Relaxed structures from a DFT study of these cases:
- bis(cyclopentadienyl)cobalt adsorbed on TiN(111), with a full layer of O in the places of the next N, and H on one O in three
- the reaction O-H* + CoCp2 → O-Co(C5H5)* + CpH (CoCp2 = bis(cyclopentadienyl)cobalt) on TiN(111), with a full layer of O in the places of the next N, and H on one O in three

They can include metastable forms and reference structures, such as a clean host or a free molecule. Learned potentials proposed many of the starting structures, and made any amorphous part.

A slab (C10CoH14N36O24Ti48, net moment 0.8 μB), relaxed in r2SCAN+rVV10 with the first 48 atoms held:
133
Lattice="10.3475 0 0 -5.1737 8.9612 0 0 0 30" pbc="T T F"
O 1.725 0 6
O 6.898 0 6
O -0.862 1.494 6
O 4.312 1.494 6
O 1.725 2.987 6
O 6.898 2.987 6
O -0.862 4.481 6
O 4.312 4.481 6
O -3.449 5.974 6
O 1.725 5.974 6
O -0.862 7.468 6
O 4.312 7.468 6
Ti 3.449 0 6.95
Ti 8.623 0 6.95
Ti 0.862 1.494 6.95
Ti 6.036 1.494 6.95
Ti -1.725 2.987 6.95
Ti 3.449 2.987 6.95
Ti 0.862 4.481 6.95
Ti 6.036 4.481 6.95
Ti -1.725 5.974 6.95
Ti 3.449 5.974 6.95
Ti -4.312 7.468 6.95
Ti 0.862 7.468 6.95
N 0 0 8.17
N 5.174 0 8.17
N 2.587 1.494 8.17
N 7.761 1.494 8.17
N 0 2.987 8.17
N 5.174 2.987 8.17
N -2.587 4.481 8.17
N 2.587 4.481 8.17
N 0 5.974 8.17
N 5.174 5.974 8.17
N -2.587 7.468 8.17
N 2.587 7.468 8.17
Ti 1.725 0 9.389
Ti 6.898 0 9.389
Ti -0.862 1.494 9.389
Ti 4.312 1.494 9.389
Ti 1.725 2.987 9.389
Ti 6.898 2.987 9.389
Ti -0.862 4.481 9.389
Ti 4.312 4.481 9.389
Ti -3.449 5.974 9.389
Ti 1.725 5.974 9.389
Ti -0.862 7.468 9.389
Ti 4.312 7.468 9.389
N 0.86 1.497 10.613
N 6.034 1.497 10.612
N -1.72 2.987 10.613
N 3.453 2.987 10.613
N 0.86 4.476 10.613
N 6.034 4.476 10.612
N -1.727 5.977 10.612
N 3.446 5.977 10.612
N -4.308 7.468 10.612
N 0.866 7.467 10.612
N -1.727 8.957 10.611
N 3.447 8.957 10.613
Ti 5.174 -0.001 11.832
Ti 2.584 1.493 11.834
Ti 7.759 1.493 11.836
Ti -2.586 4.479 11.835
Ti 2.586 4.479 11.836
Ti -0.003 5.972 11.834
Ti 5.171 5.973 11.833
Ti -5.174 8.96 11.834
Ti 0 2.987 11.854
Ti 5.175 2.987 11.851
Ti -2.587 7.468 11.851
Ti 2.587 7.467 11.851
N -0.857 1.503 13.07
N 4.317 1.503 13.067
N 1.711 2.985 13.069
N 6.885 2.985 13.068
N -0.857 4.469 13.07
N 4.315 4.468 13.066
N -3.443 5.981 13.064
N 1.731 5.982 13.068
N -0.875 7.465 13.063
N 4.297 7.466 13.067
N -3.444 8.95 13.064
N 1.732 8.95 13.066
Ti 3.486 0.062 14.239
Ti 0.903 1.419 14.248
Ti 3.366 2.985 14.249
Ti 8.539 2.987 14.249
Ti 6.073 4.547 14.241
Ti 0.902 4.55 14.249
Ti -1.686 5.905 14.25
Ti 0.782 7.468 14.239
Ti 5.961 7.465 14.237
Ti 8.664 0.069 14.25
Ti 6.077 1.419 14.25
Ti 3.492 5.9 14.251
O 2.588 1.487 15.278
O 7.759 1.491 15.274
O 2.586 4.479 15.274
O 7.755 4.482 15.279
O -0.001 5.977 15.279
O 5.175 5.973 15.267
O -0.003 8.958 15.267
O 5.174 8.955 15.279
O -0.001 2.984 15.383
O 5.173 2.985 15.384
O -2.589 7.468 15.38
O 2.585 7.465 15.384
H -0.001 2.981 16.344
H 5.176 2.989 16.346
H -2.596 7.477 16.349
H 2.577 7.464 16.346
H 6.907 5.458 17.247
H 3.409 0.569 17.292
H -0.423 7.187 17.254
H 5.555 7.797 17.296
C 6.606 6.01 18.127
C -0.752 7.726 18.132
C 5.898 7.232 18.153
C -1.454 8.952 18.151
Co -2.593 7.466 19.098
C 3.445 0.313 19.523
C 6.897 5.646 19.486
C -0.589 7.296 19.493
C 5.759 7.625 19.527
H 7.448 4.77 19.793
H -0.11 6.379 19.804
H 2.899 1.18 19.863
H 5.286 8.532 19.872
C 6.307 6.605 20.352
C -1.126 8.29 20.353
H 6.36 6.613 21.429
H -1.164 8.251 21.431

A slab (C10CoH14N36O24Ti48, net moment 0.8 μB), relaxed in r2SCAN+rVV10 with the first 48 atoms held:
133
Lattice="10.3475 0 0 -5.1737 8.9612 0 0 0 30" pbc="T T F"
O 1.725 0 6
O 6.898 0 6
O -0.862 1.494 6
O 4.312 1.494 6
O 1.725 2.987 6
O 6.898 2.987 6
O -0.862 4.481 6
O 4.312 4.481 6
O -3.449 5.974 6
O 1.725 5.974 6
O -0.862 7.468 6
O 4.312 7.468 6
Ti 3.449 0 6.95
Ti 8.623 0 6.95
Ti 0.862 1.494 6.95
Ti 6.036 1.494 6.95
Ti -1.725 2.987 6.95
Ti 3.449 2.987 6.95
Ti 0.862 4.481 6.95
Ti 6.036 4.481 6.95
Ti -1.725 5.974 6.95
Ti 3.449 5.974 6.95
Ti -4.312 7.468 6.95
Ti 0.862 7.468 6.95
N 0 0 8.17
N 5.174 0 8.17
N 2.587 1.494 8.17
N 7.761 1.494 8.17
N 0 2.987 8.17
N 5.174 2.987 8.17
N -2.587 4.481 8.17
N 2.587 4.481 8.17
N 0 5.974 8.17
N 5.174 5.974 8.17
N -2.587 7.468 8.17
N 2.587 7.468 8.17
Ti 1.725 0 9.389
Ti 6.898 0 9.389
Ti -0.862 1.494 9.389
Ti 4.312 1.494 9.389
Ti 1.725 2.987 9.389
Ti 6.898 2.987 9.389
Ti -0.862 4.481 9.389
Ti 4.312 4.481 9.389
Ti -3.449 5.974 9.389
Ti 1.725 5.974 9.389
Ti -0.862 7.468 9.389
Ti 4.312 7.468 9.389
N 0.859 1.497 10.612
N 6.034 1.497 10.612
N -1.721 2.987 10.613
N 3.453 2.988 10.612
N 0.86 4.476 10.612
N 6.034 4.477 10.613
N -1.727 5.977 10.612
N 3.447 5.977 10.613
N -4.308 7.467 10.613
N 0.867 7.466 10.612
N -1.727 8.956 10.611
N 3.447 8.957 10.613
Ti 2.586 1.492 11.831
Ti 7.761 1.492 11.836
Ti 2.585 4.48 11.835
Ti 7.76 4.479 11.836
Ti -0.001 5.972 11.833
Ti 5.173 5.973 11.836
Ti 0 8.96 11.831
Ti 5.173 8.959 11.835
Ti 0 2.987 11.853
Ti 5.174 2.987 11.85
Ti -2.587 7.467 11.85
Ti 2.587 7.467 11.852
N -0.86 1.502 13.068
N 4.317 1.503 13.064
N 1.711 2.987 13.065
N 6.886 2.987 13.068
N -0.856 4.468 13.07
N 4.317 4.469 13.068
N -3.444 5.983 13.068
N 1.73 5.981 13.068
N -0.876 7.466 13.064
N 4.298 7.466 13.07
N -3.444 8.948 13.065
N 1.732 8.95 13.065
Ti 3.489 0.069 14.242
Ti 0.899 1.424 14.238
Ti 6.077 1.422 14.241
Ti 3.367 2.987 14.241
Ti 6.076 4.55 14.249
Ti -1.688 5.901 14.247
Ti 0.784 7.465 14.237
Ti 5.955 7.463 14.248
Ti 8.664 0.068 14.254
Ti 8.54 2.984 14.252
Ti 0.902 4.549 14.253
Ti 3.489 5.901 14.252
O 2.586 1.489 15.265
O 7.755 1.489 15.277
O 2.586 4.473 15.277
O 7.759 4.479 15.274
O -0.003 5.976 15.274
O 5.173 5.971 15.275
O -5.17 8.959 15.275
O -0.002 8.958 15.265
O 0.001 2.982 15.386
O 5.172 2.984 15.384
O -2.585 7.47 15.386
O 2.582 7.466 15.386
H 0.002 2.968 16.349
H 5.186 3.008 16.346
H 2.569 7.46 16.348
H -2.563 7.505 16.35
H 1.355 0.08 17.182
H -0.597 7.172 17.181
H 5.751 0.573 17.564
H 2.811 2.278 17.58
C 1.686 0.437 18.147
C -0.447 7.639 18.143
C 2.448 1.636 18.368
C 0.209 8.9 18.357
Co 3.482 0.031 19.167
C -0.8 7.119 19.404
C -3.761 8.823 19.404
H -1.335 6.2 19.589
H -4.288 7.898 19.582
C 5.497 0.157 19.753
C 2.582 1.833 19.766
H 5.931 1.021 20.232
H 3.112 2.638 20.251
C 2.007 0.7 20.407
C -0.365 8.056 20.402
H 1.993 0.513 21.47
H -0.513 7.954 21.467

A slab (C10CoH14N36O24Ti48, net moment 0.8 μB), relaxed in r2SCAN+rVV10 with the first 48 atoms held:
133
Lattice="10.3475 0 0 -5.1737 8.9612 0 0 0 30" pbc="T T F"
O 1.725 0 6
O 6.898 0 6
O -0.862 1.494 6
O 4.312 1.494 6
O 1.725 2.987 6
O 6.898 2.987 6
O -0.862 4.481 6
O 4.312 4.481 6
O -3.449 5.974 6
O 1.725 5.974 6
O -0.862 7.468 6
O 4.312 7.468 6
Ti 3.449 0 6.95
Ti 8.623 0 6.95
Ti 0.862 1.494 6.95
Ti 6.036 1.494 6.95
Ti -1.725 2.987 6.95
Ti 3.449 2.987 6.95
Ti 0.862 4.481 6.95
Ti 6.036 4.481 6.95
Ti -1.725 5.974 6.95
Ti 3.449 5.974 6.95
Ti -4.312 7.468 6.95
Ti 0.862 7.468 6.95
N 0 0 8.17
N 5.174 0 8.17
N 2.587 1.494 8.17
N 7.761 1.494 8.17
N 0 2.987 8.17
N 5.174 2.987 8.17
N -2.587 4.481 8.17
N 2.587 4.481 8.17
N 0 5.974 8.17
N 5.174 5.974 8.17
N -2.587 7.468 8.17
N 2.587 7.468 8.17
Ti 1.725 0 9.389
Ti 6.898 0 9.389
Ti -0.862 1.494 9.389
Ti 4.312 1.494 9.389
Ti 1.725 2.987 9.389
Ti 6.898 2.987 9.389
Ti -0.862 4.481 9.389
Ti 4.312 4.481 9.389
Ti -3.449 5.974 9.389
Ti 1.725 5.974 9.389
Ti -0.862 7.468 9.389
Ti 4.312 7.468 9.389
N 0.86 1.496 10.613
N 6.034 1.497 10.613
N -1.721 2.986 10.612
N 3.453 2.987 10.613
N 0.86 4.476 10.612
N 6.033 4.476 10.613
N -1.726 5.977 10.612
N 3.447 5.978 10.613
N -4.307 7.467 10.612
N 0.867 7.467 10.612
N -1.726 8.957 10.611
N 3.447 8.957 10.613
Ti 2.586 1.493 11.832
Ti 7.759 1.492 11.836
Ti 2.587 4.478 11.836
Ti 7.761 4.477 11.833
Ti 0 5.974 11.834
Ti 5.172 5.974 11.835
Ti 0.001 8.958 11.834
Ti 5.173 8.958 11.835
Ti 0 2.987 11.851
Ti 5.173 2.987 11.852
Ti -2.586 7.468 11.851
Ti 2.587 7.468 11.854
N -0.859 1.503 13.068
N 4.317 1.503 13.067
N 1.712 2.987 13.067
N 6.886 2.984 13.067
N -0.856 4.467 13.067
N 4.316 4.467 13.068
N -3.446 5.983 13.063
N 1.73 5.983 13.07
N -0.873 7.466 13.064
N 4.299 7.466 13.07
N -3.445 8.949 13.064
N 1.731 8.949 13.07
Ti 3.485 0.063 14.237
Ti 0.903 1.424 14.24
Ti 6.077 1.42 14.25
Ti 6.076 4.545 14.241
Ti -1.688 5.907 14.235
Ti 3.492 5.901 14.25
Ti 0.778 7.466 14.248
Ti 5.957 7.466 14.248
Ti 8.665 0.068 14.251
Ti 3.364 2.984 14.251
Ti 8.538 2.987 14.251
Ti 0.902 4.55 14.251
O 0.004 -0.001 15.28
O 2.586 1.488 15.269
O 7.76 1.491 15.274
O -2.588 4.481 15.268
O 2.586 4.478 15.274
O -0.005 5.971 15.278
O 5.178 5.969 15.279
O -0.006 8.959 15.278
O -0.001 2.984 15.384
O 5.172 2.985 15.384
O -2.585 7.465 15.379
O 2.585 7.465 15.383
H 0 2.974 16.347
H 5.175 2.991 16.347
H -2.575 7.46 16.348
H 2.581 7.462 16.345
H 1.275 0.21 17.241
H 6.446 5.73 17.247
H 3.978 0.215 17.298
H -1.198 5.738 17.285
C 1.887 0.198 18.133
C -3.284 5.741 18.135
C 3.328 0.201 18.164
C -1.842 5.747 18.155
Co -2.58 7.451 19.091
C 1.419 0.182 19.465
C 3.741 0.192 19.515
C -1.42 5.754 19.503
C 6.606 5.752 19.47
H 0.388 0.147 19.778
H 5.577 5.78 19.792
H 4.759 0.164 19.871
H -0.399 5.787 19.851
C 2.563 0.113 20.321
C -2.592 5.825 20.318
H 2.54 0.052 21.399
H -2.607 5.883 21.396

A slab (C10CoH14N36O24Ti48, net moment 0.8 μB), relaxed in r2SCAN+rVV10 with the first 48 atoms held:
133
Lattice="10.3475 0 0 -5.1737 8.9612 0 0 0 30" pbc="T T F"
O 1.725 0 6
O 6.898 0 6
O -0.862 1.494 6
O 4.312 1.494 6
O 1.725 2.987 6
O 6.898 2.987 6
O -0.862 4.481 6
O 4.312 4.481 6
O -3.449 5.974 6
O 1.725 5.974 6
O -0.862 7.468 6
O 4.312 7.468 6
Ti 3.449 0 6.95
Ti 8.623 0 6.95
Ti 0.862 1.494 6.95
Ti 6.036 1.494 6.95
Ti -1.725 2.987 6.95
Ti 3.449 2.987 6.95
Ti 0.862 4.481 6.95
Ti 6.036 4.481 6.95
Ti -1.725 5.974 6.95
Ti 3.449 5.974 6.95
Ti -4.312 7.468 6.95
Ti 0.862 7.468 6.95
N 0 0 8.17
N 5.174 0 8.17
N 2.587 1.494 8.17
N 7.761 1.494 8.17
N 0 2.987 8.17
N 5.174 2.987 8.17
N -2.587 4.481 8.17
N 2.587 4.481 8.17
N 0 5.974 8.17
N 5.174 5.974 8.17
N -2.587 7.468 8.17
N 2.587 7.468 8.17
Ti 1.725 0 9.389
Ti 6.898 0 9.389
Ti -0.862 1.494 9.389
Ti 4.312 1.494 9.389
Ti 1.725 2.987 9.389
Ti 6.898 2.987 9.389
Ti -0.862 4.481 9.389
Ti 4.312 4.481 9.389
Ti -3.449 5.974 9.389
Ti 1.725 5.974 9.389
Ti -0.862 7.468 9.389
Ti 4.312 7.468 9.389
N 0.861 1.497 10.613
N 6.033 1.497 10.611
N -1.721 2.987 10.611
N 3.453 2.987 10.613
N 0.86 4.477 10.612
N 6.033 4.476 10.612
N -1.727 5.978 10.613
N 3.447 5.977 10.613
N -4.307 7.467 10.613
N 0.866 7.467 10.612
N -1.727 8.957 10.612
N 3.447 8.956 10.611
Ti 2.586 1.492 11.836
Ti 7.759 1.492 11.83
Ti -2.587 4.48 11.833
Ti 2.586 4.478 11.836
Ti -0.002 5.973 11.835
Ti 5.173 5.973 11.834
Ti 0 8.958 11.834
Ti 5.173 8.96 11.833
Ti 0 2.988 11.85
Ti 5.173 2.987 11.852
Ti -2.586 7.468 11.853
Ti 2.587 7.467 11.851
N -0.856 1.501 13.062
N 4.315 1.503 13.068
N 1.712 2.986 13.069
N 6.885 2.988 13.062
N -0.855 4.47 13.066
N 4.316 4.467 13.068
N -3.444 5.982 13.068
N 1.729 5.983 13.069
N -0.875 7.467 13.069
N 4.298 7.465 13.066
N -3.442 8.949 13.068
N 1.73 8.948 13.064
Ti 8.659 0.07 14.241
Ti 0.906 1.423 14.244
Ti 6.074 1.427 14.237
Ti 8.542 2.984 14.234
Ti 6.072 4.549 14.25
Ti -1.684 5.902 14.248
Ti 3.491 5.901 14.248
Ti 0.779 7.466 14.249
Ti 5.954 7.465 14.245
Ti 3.492 0.07 14.253
Ti 3.368 2.986 14.255
Ti 0.903 4.549 14.253
O 5.179 0 15.277
O 2.584 1.489 15.273
O 7.762 1.492 15.267
O 2.584 4.48 15.274
O 7.761 4.475 15.274
O -0.001 5.972 15.275
O 5.173 5.973 15.273
O 5.17 8.959 15.271
O -0.009 2.982 15.382
O 5.174 2.984 15.383
O -2.589 7.467 15.382
O 2.587 7.468 15.384
H -0.05 2.977 16.344
H 5.194 2.97 16.349
H 2.595 7.45 16.346
H -2.597 7.474 16.344
H 7.395 3.421 17.201
H -0.359 0.642 17.321
H 6.422 0.914 17.32
C 7.03 2.916 18.085
C 6.534 1.592 18.154
C -0.434 0.869 18.377
H 0.341 2.956 18.556
C -0.081 2.074 19.017
H 3.79 7.979 19.202
Co 8.236 1.724 19.329
C 9.356 0.009 19.378
C 7.087 3.415 19.423
C 6.219 1.302 19.528
H 7.462 4.385 19.714
H 5.827 0.366 19.895
C 6.522 2.441 20.305
C -0.38 1.948 20.42
C 9.461 0.647 20.649
H -0.228 2.713 21.165
H 6.429 2.53 21.376
H 9.123 0.249 21.593

A slab (C10CoH14N36O24Ti48, net moment 0.8 μB), relaxed in r2SCAN+rVV10 with the first 48 atoms held:
133
Lattice="10.3475 0 0 -5.1737 8.9612 0 0 0 30" pbc="T T F"
O 1.725 0 6
O 6.898 0 6
O -0.862 1.494 6
O 4.312 1.494 6
O 1.725 2.987 6
O 6.898 2.987 6
O -0.862 4.481 6
O 4.312 4.481 6
O -3.449 5.974 6
O 1.725 5.974 6
O -0.862 7.468 6
O 4.312 7.468 6
Ti 3.449 0 6.95
Ti 8.623 0 6.95
Ti 0.862 1.494 6.95
Ti 6.036 1.494 6.95
Ti -1.725 2.987 6.95
Ti 3.449 2.987 6.95
Ti 0.862 4.481 6.95
Ti 6.036 4.481 6.95
Ti -1.725 5.974 6.95
Ti 3.449 5.974 6.95
Ti -4.312 7.468 6.95
Ti 0.862 7.468 6.95
N 0 0 8.17
N 5.174 0 8.17
N 2.587 1.494 8.17
N 7.761 1.494 8.17
N 0 2.987 8.17
N 5.174 2.987 8.17
N -2.587 4.481 8.17
N 2.587 4.481 8.17
N 0 5.974 8.17
N 5.174 5.974 8.17
N -2.587 7.468 8.17
N 2.587 7.468 8.17
Ti 1.725 0 9.389
Ti 6.898 0 9.389
Ti -0.862 1.494 9.389
Ti 4.312 1.494 9.389
Ti 1.725 2.987 9.389
Ti 6.898 2.987 9.389
Ti -0.862 4.481 9.389
Ti 4.312 4.481 9.389
Ti -3.449 5.974 9.389
Ti 1.725 5.974 9.389
Ti -0.862 7.468 9.389
Ti 4.312 7.468 9.389
N 0.86 1.497 10.612
N 6.034 1.497 10.613
N -1.721 2.986 10.613
N 3.454 2.987 10.613
N 0.86 4.476 10.612
N 6.033 4.476 10.612
N -1.727 5.977 10.612
N 3.447 5.977 10.613
N -4.308 7.467 10.612
N 0.866 7.467 10.612
N -1.727 8.957 10.611
N 3.446 8.957 10.612
Ti 2.587 1.492 11.835
Ti 7.759 1.492 11.836
Ti 2.587 4.478 11.835
Ti 7.76 4.478 11.834
Ti -0.001 5.972 11.832
Ti 5.173 5.972 11.834
Ti -0.001 8.96 11.834
Ti 5.173 8.959 11.833
Ti 0.001 2.987 11.851
Ti 5.174 2.988 11.854
Ti -2.587 7.467 11.851
Ti 2.587 7.468 11.851
N -0.859 1.503 13.067
N 4.316 1.502 13.07
N 1.712 2.987 13.068
N 6.885 2.986 13.07
N -0.856 4.467 13.067
N 4.317 4.468 13.07
N -3.445 5.981 13.064
N 1.731 5.981 13.066
N -0.875 7.468 13.063
N 4.297 7.466 13.067
N 1.732 8.95 13.068
N -3.442 8.95 13.064
Ti 0.9 1.423 14.239
Ti 6.076 1.419 14.248
Ti 3.365 2.984 14.248
Ti 8.539 2.986 14.249
Ti -1.687 5.908 14.237
Ti 3.491 5.901 14.249
Ti 0.783 7.465 14.239
Ti 5.961 7.467 14.238
Ti 3.487 0.065 14.25
Ti 8.665 0.07 14.252
Ti 0.902 4.552 14.252
Ti 6.077 4.551 14.25
O 2.582 1.488 15.279
O 7.76 1.49 15.273
O -2.586 4.481 15.278
O 2.585 4.478 15.273
O -0.003 5.973 15.267
O 5.174 5.975 15.278
O -0.002 8.954 15.279
O 5.174 8.958 15.268
O 0 2.985 15.384
O 5.173 2.985 15.382
O -2.589 7.463 15.38
O 2.585 7.466 15.384
H 0.003 2.977 16.346
H 5.172 2.984 16.344
H -2.594 7.45 16.35
H 2.577 7.464 16.346
H 1.751 0.512 17.247
H -0.414 7.737 17.236
H -1.754 5.393 17.298
H 5.569 7.138 17.304
C -0.735 7.201 18.12
C -3.72 8.923 18.129
C -1.435 5.975 18.152
C -4.429 7.702 18.159
Co -2.567 7.467 19.097
C 1.752 0.327 19.486
C -1.7 5.663 19.527
C 5.787 7.31 19.533
C -0.56 7.641 19.476
H 2.306 1.203 19.789
H -0.079 8.559 19.777
H -2.244 4.798 19.878
H 5.314 6.403 19.881
C -1.089 6.652 20.347
C -4.008 8.33 20.356
H -1.119 6.697 21.424
H -3.95 8.323 21.433

A slab (C10CoH14N36O24Ti48, net moment 0.8 μB), relaxed in r2SCAN+rVV10 with the first 48 atoms held:
133
Lattice="10.3475 0 0 -5.1737 8.9612 0 0 0 30" pbc="T T F"
O 1.725 0 6
O 6.898 0 6
O -0.862 1.494 6
O 4.312 1.494 6
O 1.725 2.987 6
O 6.898 2.987 6
O -0.862 4.481 6
O 4.312 4.481 6
O -3.449 5.974 6
O 1.725 5.974 6
O -0.862 7.468 6
O 4.312 7.468 6
Ti 3.449 0 6.95
Ti 8.623 0 6.95
Ti 0.862 1.494 6.95
Ti 6.036 1.494 6.95
Ti -1.725 2.987 6.95
Ti 3.449 2.987 6.95
Ti 0.862 4.481 6.95
Ti 6.036 4.481 6.95
Ti -1.725 5.974 6.95
Ti 3.449 5.974 6.95
Ti -4.312 7.468 6.95
Ti 0.862 7.468 6.95
N 0 0 8.17
N 5.174 0 8.17
N 2.587 1.494 8.17
N 7.761 1.494 8.17
N 0 2.987 8.17
N 5.174 2.987 8.17
N -2.587 4.481 8.17
N 2.587 4.481 8.17
N 0 5.974 8.17
N 5.174 5.974 8.17
N -2.587 7.468 8.17
N 2.587 7.468 8.17
Ti 1.725 0 9.389
Ti 6.898 0 9.389
Ti -0.862 1.494 9.389
Ti 4.312 1.494 9.389
Ti 1.725 2.987 9.389
Ti 6.898 2.987 9.389
Ti -0.862 4.481 9.389
Ti 4.312 4.481 9.389
Ti -3.449 5.974 9.389
Ti 1.725 5.974 9.389
Ti -0.862 7.468 9.389
Ti 4.312 7.468 9.389
N 0.859 1.497 10.612
N 6.034 1.497 10.611
N -1.722 2.988 10.613
N 3.454 2.988 10.612
N 0.86 4.476 10.612
N 6.034 4.477 10.613
N -1.727 5.977 10.613
N 3.447 5.977 10.613
N -4.308 7.467 10.613
N 0.867 7.466 10.612
N -1.727 8.956 10.611
N 3.446 8.957 10.612
Ti 2.585 1.493 11.83
Ti 7.759 1.492 11.834
Ti 2.586 4.479 11.835
Ti 7.759 4.48 11.838
Ti -0.001 5.973 11.834
Ti 5.172 5.972 11.838
Ti 0.002 8.96 11.831
Ti 5.173 8.96 11.832
Ti -0.001 2.988 11.851
Ti 5.174 2.987 11.852
Ti -2.586 7.467 11.85
Ti 2.587 7.466 11.852
N -0.859 1.503 13.066
N 4.319 1.503 13.062
N 1.711 2.987 13.065
N 6.884 2.988 13.069
N -0.857 4.47 13.07
N 4.319 4.469 13.069
N -3.443 5.982 13.071
N 1.731 5.982 13.069
N -0.874 7.464 13.065
N 4.298 7.465 13.068
N -3.446 8.949 13.061
N 1.73 8.949 13.067
Ti 3.486 0.067 14.23
Ti 8.661 0.069 14.246
Ti 0.904 1.422 14.24
Ti 6.078 1.425 14.247
Ti 3.371 2.986 14.24
Ti 8.539 2.985 14.247
Ti 0.78 7.465 14.246
Ti 5.956 7.462 14.244
Ti 0.902 4.55 14.251
Ti 6.075 4.548 14.259
Ti -1.685 5.902 14.255
Ti 3.49 5.899 14.252
O -0.001 0.001 15.271
O 2.586 1.486 15.264
O 7.76 1.49 15.273
O -2.586 4.479 15.276
O 2.584 4.472 15.277
O 0 5.973 15.275
O 5.172 5.976 15.275
O -0.005 8.957 15.269
O -0.001 2.982 15.384
O 5.168 2.979 15.388
O -2.584 7.481 15.382
O 2.587 7.465 15.382
H -0.028 2.984 16.345
H 2.593 7.459 16.344
H -2.556 7.555 16.343
H 5.15 2.959 16.352
H 4.447 0.611 17.22
H -4.539 8.614 17.302
H 2.609 2.555 17.417
C 4.128 1.097 18.133
C 3.146 2.116 18.245
H -2.807 6.749 18.261
C -4.251 8.456 18.333
C -3.344 7.496 18.828
Co 2.493 0.477 19.315
H -0.25 1.085 19.391
C 0.451 0.266 19.452
C 4.52 0.75 19.456
C 3.013 2.47 19.631
H 0.043 8.931 19.722
H 2.342 3.217 20.028
C -3.225 7.696 20.243
C 3.867 1.635 20.379
C -4.139 8.714 20.637
H -2.58 7.135 20.903
H 3.966 1.616 21.453
H 0.894 0.13 21.637

A slab (C5CoH8N36O24Ti48, net moment 1 μB), relaxed in r2SCAN+rVV10 with the first 48 atoms held:
122
Lattice="10.3475 0 0 -5.1737 8.9612 0 0 0 30" pbc="T T F"
O 1.725 0 6
O 6.898 0 6
O -0.862 1.494 6
O 4.311 1.494 6
O 1.725 2.987 6
O 6.898 2.987 6
O -0.862 4.481 6
O 4.311 4.481 6
O -3.449 5.974 6
O 1.725 5.974 6
O -0.862 7.468 6
O 4.312 7.468 6
Ti 3.449 0 6.95
Ti 8.623 0 6.95
Ti 0.862 1.494 6.95
Ti 6.036 1.494 6.95
Ti -1.725 2.987 6.95
Ti 3.449 2.987 6.95
Ti 0.862 4.481 6.95
Ti 6.036 4.481 6.95
Ti -1.725 5.974 6.95
Ti 3.449 5.974 6.95
Ti -4.311 7.468 6.95
Ti 0.862 7.468 6.95
N 0 0 8.169
N 5.174 0 8.169
N 2.587 1.494 8.169
N 7.761 1.494 8.169
N 0 2.987 8.169
N 5.174 2.987 8.169
N -2.587 4.481 8.169
N 2.587 4.481 8.169
N 0 5.974 8.169
N 5.174 5.974 8.169
N -2.587 7.468 8.169
N 2.587 7.468 8.169
Ti 1.725 0 9.389
Ti 6.898 0 9.389
Ti -0.862 1.494 9.389
Ti 4.311 1.494 9.389
Ti 1.725 2.987 9.389
Ti 6.898 2.987 9.389
Ti -0.862 4.481 9.389
Ti 4.311 4.481 9.389
Ti -3.449 5.974 9.389
Ti 1.725 5.974 9.389
Ti -0.862 7.468 9.389
Ti 4.312 7.468 9.389
N 0.856 1.497 10.616
N 6.036 1.496 10.611
N -1.72 2.987 10.615
N 3.457 2.984 10.611
N 0.861 4.478 10.611
N 6.038 4.478 10.616
N -1.731 5.979 10.612
N 3.45 5.976 10.61
N -4.311 7.468 10.614
N 0.865 7.466 10.608
N -1.732 8.957 10.61
N 3.448 8.96 10.611
Ti 2.58 1.493 11.834
Ti 7.758 1.497 11.838
Ti 5.183 2.983 11.843
Ti 2.592 4.468 11.82
Ti -0.016 5.969 11.821
Ti 5.166 5.972 11.837
Ti 2.592 7.468 11.843
Ti -0.009 8.959 11.821
Ti 5.17 8.958 11.844
Ti 0.006 3.005 11.855
Ti -2.575 4.481 11.852
Ti -2.593 7.47 11.851
N 6.908 0.003 13.049
N 1.729 5.972 13.037
N 4.313 1.512 13.064
N 9.477 1.483 13.082
N 1.712 2.976 13.06
N 6.885 2.991 13.072
N -0.858 4.467 13.071
N 4.315 4.475 13.069
N -3.429 5.985 13.077
N -0.873 7.468 13.062
N 4.297 7.468 13.067
N -3.444 8.948 13.069
Ti 3.483 0.078 14.241
Ti 0.894 1.415 14.249
Ti 6.075 1.43 14.248
Ti 0.899 4.526 14.206
Ti 0.83 7.514 14.212
Ti 5.956 7.469 14.25
Ti 3.357 3.01 14.252
Ti 8.542 2.975 14.256
Ti 6.089 4.549 14.251
Ti -1.663 5.911 14.258
Ti 3.487 5.956 14.275
Ti 3.451 8.956 14.312
O 5.16 0.013 15.251
O 2.585 1.499 15.265
O 7.751 1.485 15.279
O -2.574 4.484 15.277
O 2.582 4.491 15.272
O 0.091 5.992 15.342
O 5.174 5.966 15.271
O 2.523 7.392 15.318
O 5.166 8.958 15.278
O 0.004 2.987 15.381
O 5.169 2.992 15.379
O -2.58 7.469 15.384
H 0.022 2.986 16.343
H 5.162 3.002 16.341
H -2.597 7.473 16.346
Co 1.375 6.61 16.69
H 2.039 8.958 18.009
C 1.709 7.951 18.216
H -0.501 8.131 18.168
C 2.572 6.801 18.345
H 3.649 6.815 18.278
C 0.375 7.513 18.287
H -0.466 5.438 18.442
C 0.401 6.082 18.423
C 1.757 5.657 18.516
H 2.099 4.637 18.6
